Relaxed point defects in SrSiO3 (C2/c)

Each is one defect in a periodic cell, named by the atoms that it adds and removes. Nearby atoms may have rearranged, and its site needn't be the most stable one. Unless it was free, the lattice is the bulk crystal's, which may come from another functional.

One interstitial Si atom (O54Si19Sr18), relaxed in r2SCAN with the lattice free:
91
Lattice="4.0167 -0.0082 -10.1286 -16.3805 0.0473 10.1346 -1.8855 10.7757 20.2495" pbc="T T T"
O 1.012 0.494 -3.977
O -2.973 0.646 -3.792
Si -6.619 0.417 -2.503
Si 1 1.194 -2.545
O -0.32 2.224 -2.522
O -2.963 0.693 -1.347
O -7.299 0.679 -1.074
Sr -1.042 1.701 0.02
Sr -5.244 1.912 0.066
O 1.12 2.892 1.036
O -3.255 2.861 1.13
Si 0.491 3.28 2.447
O 0.268 4.93 2.444
O -8.561 1.344 2.535
O -5.914 1.352 2.541
O -1.046 2.629 2.482
Si -2.59 3.267 2.521
Si -7.244 2.364 2.563
O -3.184 2.926 3.96
O -7.231 3.072 3.987
Sr -5.069 1.821 5.038
Sr -9.418 1.898 4.984
Sr -13.311 1.747 5.061
Sr 1.028 5.363 5.051
Sr -3.117 5.454 5.067
O -0.895 4.231 6.11
O -11.374 0.693 6.228
O -9.369 4.081 6.156
O -5.182 4.283 6.201
O 0.875 7.729 6.184
Si -7.575 1.797 7.543
O -9.223 1.295 7.585
O -14.056 2.265 7.58
Si -4.574 3.892 7.624
Si -1.483 3.882 7.551
O -3.022 4.527 7.594
Si -9.3 4.785 7.586
O -7.965 5.806 7.558
O -15.325 0.518 9.008
O -9.303 4.1 9.03
O -13.189 4.291 8.961
O -3.011 7.678 9.003
O -5.153 4.267 9.063
Sr -13.305 1.806 10.098
Sr -11.312 5.34 10.148
Sr -7.169 5.361 10.067
Sr -2.975 5.453 10.078
Sr -1.02 8.826 10.239
O -9.082 6.525 11.209
O -5.09 6.719 11.202
O -11.265 3.134 11.295
O -1.099 6.484 11.343
O 1.055 10.257 11.251
O -6.398 4.929 12.599
Si -5.078 5.948 12.591
Si -9.688 6.897 12.637
O -11.233 6.247 12.686
Si -12.776 6.879 12.746
O -0.204 8.502 12.723
O -15.249 2.961 13.992
O -9.025 6.535 14.041
O -5.067 6.661 14.015
O -2.911 10.084 14.033
O -13.383 6.516 14.169
Sr -5.036 8.794 15.08
Sr -11.175 5.288 15.227
Sr -9.151 8.985 15.246
Sr -1.009 9.036 15.235
O -7.052 7.684 16.315
O -11.136 7.848 16.254
O -14.627 5.82 17.74
Si -11.765 7.473 17.672
O -13.31 8.114 17.715
Si -6.909 8.435 17.721
O -5.448 9.211 17.721
O -8.136 9.565 17.73
Si -4.18 10.37 17.702
Si -14.865 7.471 17.753
O -11.081 7.853 19.061
O -15.451 7.773 19.213
Sr -9.155 8.919 20.181
Sr -13.229 9.059 20.209
O -6.917 10.139 21.33
O -11.313 10.098 21.385
O -9.103 9.825 22.739
Si -7.561 10.471 22.749
O -13.94 8.562 22.77
Si -15.263 9.576 22.805
Si -10.653 10.457 22.787
O -11.239 10.098 24.227
O -15.225 10.332 24.204
